Relaxed structures from a DFT study of SiH2Cl adsorbed on Cu(111)

They can include metastable forms and reference structures, such as a clean host or a free molecule. Learned potentials proposed many of the starting structures, and made any amorphous part.

A slab (ClCu64H2Si), relaxed in rev-vdW-DF2 with the first 32 atoms held:
68
Lattice="10.2041 0 0 -5.102 8.837 0 0 0 22.5" pbc="T T F"
Cu 1.276 0.736 6
Cu 3.826 0.736 6
Cu 6.378 0.736 6
Cu 8.929 0.736 6
Cu 0 2.946 6
Cu 2.551 2.946 6
Cu 5.102 2.946 6
Cu 7.653 2.946 6
Cu -1.276 5.155 6
Cu 1.275 5.155 6
Cu 3.826 5.155 6
Cu 6.378 5.155 6
Cu -2.551 7.364 6
Cu 0 7.364 6
Cu 2.551 7.364 6
Cu 5.102 7.364 6
Cu 0 0 8.083
Cu 2.551 0 8.083
Cu 5.102 0 8.083
Cu 7.653 0 8.083
Cu -1.276 2.209 8.083
Cu 1.275 2.209 8.083
Cu 3.826 2.209 8.083
Cu 6.378 2.209 8.083
Cu -2.551 4.418 8.083
Cu 0 4.418 8.083
Cu 2.551 4.418 8.083
Cu 5.102 4.418 8.083
Cu -3.827 6.628 8.083
Cu -1.276 6.628 8.083
Cu 1.276 6.628 8.083
Cu 3.826 6.628 8.083
Cu 5.07 1.496 10.138
Cu 7.621 1.493 10.145
Cu -1.315 3.7 10.132
Cu 1.244 3.706 10.148
Cu 3.793 3.698 10.14
Cu 6.341 3.708 10.145
Cu -0.033 5.911 10.149
Cu 5.063 5.914 10.142
Cu 1.242 8.125 10.141
Cu 3.803 8.119 10.138
Cu -0.027 1.486 10.161
Cu 2.504 1.49 10.167
Cu -2.591 5.921 10.161
Cu 2.523 5.917 10.151
Cu -3.846 8.129 10.187
Cu -1.323 8.112 10.168
Cu 3.807 0.78 12.18
Cu 6.333 0.764 12.207
Cu 8.856 0.766 12.205
Cu -0.058 3.002 12.194
Cu 2.514 3.001 12.202
Cu 5.057 2.973 12.206
Cu 7.605 2.972 12.204
Cu -1.304 5.157 12.195
Cu 1.238 5.184 12.216
Cu 3.774 5.173 12.2
Cu 6.32 5.16 12.2
Cu -0.014 7.386 12.198
Cu 2.501 7.39 12.205
Cu 5.022 7.365 12.214
Cu 1.217 0.845 12.276
Cu -2.532 7.343 12.286
H 1.381 0.775 14.067
H -2.546 7.536 14.117
Si -4.026 8.06 14.055
Cl 5.414 7.673 15.944

A slab (ClCu64H2Si), relaxed in rev-vdW-DF2 with the first 32 atoms held:
68
Lattice="10.2041 0 0 -5.102 8.837 0 0 0 22.5" pbc="T T F"
Cu 1.276 0.736 6
Cu 3.826 0.736 6
Cu 6.378 0.736 6
Cu 8.929 0.736 6
Cu 0 2.946 6
Cu 2.551 2.946 6
Cu 5.102 2.946 6
Cu 7.653 2.946 6
Cu -1.276 5.155 6
Cu 1.275 5.155 6
Cu 3.826 5.155 6
Cu 6.378 5.155 6
Cu -2.551 7.364 6
Cu 0 7.364 6
Cu 2.551 7.364 6
Cu 5.102 7.364 6
Cu 0 0 8.083
Cu 2.551 0 8.083
Cu 5.102 0 8.083
Cu 7.653 0 8.083
Cu -1.276 2.209 8.083
Cu 1.275 2.209 8.083
Cu 3.826 2.209 8.083
Cu 6.378 2.209 8.083
Cu -2.551 4.418 8.083
Cu 0 4.418 8.083
Cu 2.551 4.418 8.083
Cu 5.102 4.418 8.083
Cu -3.827 6.628 8.083
Cu -1.276 6.628 8.083
Cu 1.276 6.628 8.083
Cu 3.826 6.628 8.083
Cu -0.024 1.486 10.142
Cu 7.621 1.492 10.146
Cu -1.306 3.697 10.145
Cu 6.346 3.703 10.14
Cu -2.586 5.911 10.145
Cu -0.037 5.908 10.137
Cu 2.521 5.912 10.149
Cu 5.071 5.907 10.14
Cu 1.242 8.117 10.15
Cu 2.522 1.502 10.168
Cu 5.058 1.487 10.162
Cu 1.254 3.691 10.167
Cu 3.78 3.697 10.171
Cu -3.864 8.126 10.152
Cu -1.317 8.125 10.156
Cu 3.799 8.122 10.154
Cu 1.214 0.732 12.23
Cu 3.799 0.738 12.242
Cu 6.346 0.756 12.202
Cu 8.878 0.754 12.208
Cu -0.068 2.967 12.201
Cu 5.088 2.978 12.189
Cu 7.612 2.967 12.208
Cu -1.32 5.174 12.203
Cu 1.222 5.204 12.195
Cu 3.794 5.206 12.202
Cu 6.336 5.177 12.209
Cu -2.602 7.364 12.2
Cu -0.039 7.377 12.198
Cu 2.509 7.391 12.216
Cu 5.053 7.38 12.209
Cu 2.522 3.024 12.292
H 2.563 3.129 14.032
Si 1.975 1.651 14.188
Cl 3.639 0.68 15.098
H 1.026 1.849 15.324

A slab (ClCu64H2Si), relaxed in rev-vdW-DF2 with the first 32 atoms held:
68
Lattice="10.2041 0 0 -5.102 8.837 0 0 0 22.5" pbc="T T F"
Cu 1.276 0.736 6
Cu 3.826 0.736 6
Cu 6.378 0.736 6
Cu 8.929 0.736 6
Cu 0 2.946 6
Cu 2.551 2.946 6
Cu 5.102 2.946 6
Cu 7.653 2.946 6
Cu -1.276 5.155 6
Cu 1.275 5.155 6
Cu 3.826 5.155 6
Cu 6.378 5.155 6
Cu -2.551 7.364 6
Cu 0 7.364 6
Cu 2.551 7.364 6
Cu 5.102 7.364 6
Cu 0 0 8.083
Cu 2.551 0 8.083
Cu 5.102 0 8.083
Cu 7.653 0 8.083
Cu -1.276 2.209 8.083
Cu 1.275 2.209 8.083
Cu 3.826 2.209 8.083
Cu 6.378 2.209 8.083
Cu -2.551 4.418 8.083
Cu 0 4.418 8.083
Cu 2.551 4.418 8.083
Cu 5.102 4.418 8.083
Cu -3.827 6.628 8.083
Cu -1.276 6.628 8.083
Cu 1.276 6.628 8.083
Cu 3.826 6.628 8.083
Cu -0.036 1.493 10.145
Cu 2.513 1.49 10.137
Cu 5.071 1.493 10.149
Cu 7.622 1.489 10.14
Cu 3.793 3.699 10.15
Cu -2.576 5.905 10.142
Cu 5.069 5.911 10.146
Cu -3.857 8.116 10.145
Cu 3.795 8.121 10.14
Cu -1.314 3.708 10.152
Cu 1.233 3.706 10.156
Cu 6.35 3.703 10.154
Cu -0.029 5.921 10.167
Cu 2.507 5.906 10.162
Cu -1.298 8.11 10.167
Cu 1.228 8.116 10.17
Cu 1.231 0.756 12.203
Cu 3.772 0.786 12.194
Cu 6.345 0.788 12.202
Cu 8.886 0.759 12.209
Cu -0.052 2.946 12.2
Cu 2.511 2.959 12.199
Cu 5.059 2.973 12.216
Cu 7.603 2.962 12.209
Cu -1.339 5.151 12.229
Cu 1.247 5.157 12.24
Cu 3.793 5.175 12.203
Cu 6.325 5.173 12.208
Cu -2.62 7.385 12.201
Cu 2.536 7.396 12.189
Cu 5.06 7.386 12.208
Cu -0.029 7.442 12.291
H 0.012 7.55 14.03
Si -0.589 6.077 14.188
Cl 1.062 5.096 15.105
H -1.541 6.286 15.32

A slab (ClCu64H2Si), relaxed in rev-vdW-DF2 with the first 32 atoms held:
68
Lattice="10.2041 0 0 -5.102 8.837 0 0 0 22.5" pbc="T T F"
Cu 1.276 0.736 6
Cu 3.826 0.736 6
Cu 6.378 0.736 6
Cu 8.929 0.736 6
Cu 0 2.946 6
Cu 2.551 2.946 6
Cu 5.102 2.946 6
Cu 7.653 2.946 6
Cu -1.276 5.155 6
Cu 1.275 5.155 6
Cu 3.826 5.155 6
Cu 6.378 5.155 6
Cu -2.551 7.364 6
Cu 0 7.364 6
Cu 2.551 7.364 6
Cu 5.102 7.364 6
Cu 0 0 8.083
Cu 2.551 0 8.083
Cu 5.102 0 8.083
Cu 7.653 0 8.083
Cu -1.276 2.209 8.083
Cu 1.275 2.209 8.083
Cu 3.826 2.209 8.083
Cu 6.378 2.209 8.083
Cu -2.551 4.418 8.083
Cu 0 4.418 8.083
Cu 2.551 4.418 8.083
Cu 5.102 4.418 8.083
Cu -3.827 6.628 8.083
Cu -1.276 6.628 8.083
Cu 1.276 6.628 8.083
Cu 3.826 6.628 8.083
Cu -0.032 1.489 10.14
Cu 2.516 1.495 10.144
Cu 5.065 1.49 10.143
Cu 7.622 1.493 10.15
Cu 6.344 3.701 10.149
Cu -2.585 5.912 10.146
Cu 2.518 5.921 10.137
Cu -3.86 8.121 10.141
Cu -1.31 8.119 10.144
Cu -1.306 3.702 10.15
Cu 1.244 3.708 10.155
Cu 3.787 3.707 10.152
Cu -0.02 5.904 10.162
Cu 5.057 5.907 10.16
Cu 1.254 8.11 10.17
Cu 3.783 8.111 10.169
Cu 1.233 0.76 12.208
Cu 3.781 0.761 12.206
Cu 6.328 0.773 12.194
Cu 8.894 0.773 12.196
Cu -0.044 2.965 12.201
Cu 2.508 2.95 12.209
Cu 5.06 2.968 12.204
Cu 7.612 2.973 12.213
Cu -1.319 5.178 12.202
Cu 1.248 5.171 12.249
Cu 3.769 5.178 12.243
Cu 6.336 5.177 12.205
Cu -2.594 7.388 12.21
Cu -0.065 7.393 12.2
Cu 5.084 7.392 12.196
Cu 2.509 7.39 12.289
Si 2.514 5.694 14.286
H 3.687 5.112 15.013
H 1.3 5.153 14.981
Cl 2.547 7.742 14.955

A slab (ClCu64H2Si), relaxed in rev-vdW-DF2 with the first 32 atoms held:
68
Lattice="10.2041 0 0 -5.102 8.837 0 0 0 22.5" pbc="T T F"
Cu 1.276 0.736 6
Cu 3.826 0.736 6
Cu 6.378 0.736 6
Cu 8.929 0.736 6
Cu 0 2.946 6
Cu 2.551 2.946 6
Cu 5.102 2.946 6
Cu 7.653 2.946 6
Cu -1.276 5.155 6
Cu 1.275 5.155 6
Cu 3.826 5.155 6
Cu 6.378 5.155 6
Cu -2.551 7.364 6
Cu 0 7.364 6
Cu 2.551 7.364 6
Cu 5.102 7.364 6
Cu 0 0 8.083
Cu 2.551 0 8.083
Cu 5.102 0 8.083
Cu 7.653 0 8.083
Cu -1.276 2.209 8.083
Cu 1.275 2.209 8.083
Cu 3.826 2.209 8.083
Cu 6.378 2.209 8.083
Cu -2.551 4.418 8.083
Cu 0 4.418 8.083
Cu 2.551 4.418 8.083
Cu 5.102 4.418 8.083
Cu -3.827 6.628 8.083
Cu -1.276 6.628 8.083
Cu 1.276 6.628 8.083
Cu 3.826 6.628 8.083
Cu -0.037 1.487 10.14
Cu 2.521 1.492 10.143
Cu 5.068 1.489 10.135
Cu 7.614 1.491 10.137
Cu -1.317 3.699 10.145
Cu 3.799 3.703 10.15
Cu 6.338 3.706 10.145
Cu 1.241 8.123 10.133
Cu 1.239 3.697 10.151
Cu -2.583 5.919 10.151
Cu -0.038 5.907 10.152
Cu 2.518 5.906 10.152
Cu 5.067 5.92 10.158
Cu -3.862 8.099 10.198
Cu -1.32 8.114 10.16
Cu 3.801 8.109 10.166
Cu 1.231 0.789 12.183
Cu 3.794 0.778 12.196
Cu 6.329 0.763 12.204
Cu 8.867 0.78 12.195
Cu -0.046 2.966 12.212
Cu 2.503 2.967 12.211
Cu 5.051 2.953 12.201
Cu 7.608 2.958 12.203
Cu 6.328 5.131 12.203
Cu -1.304 5.153 12.203
Cu 1.23 5.17 12.215
Cu 3.764 5.154 12.203
Cu -0.014 7.386 12.194
Cu 2.474 7.384 12.199
Cu -2.518 7.409 12.275
Cu 4.978 7.413 12.294
Si 6.357 6.468 14.054
H -2.656 7.507 14.071
H 5.16 7.48 14.134
Cl 6.418 5.58 15.927
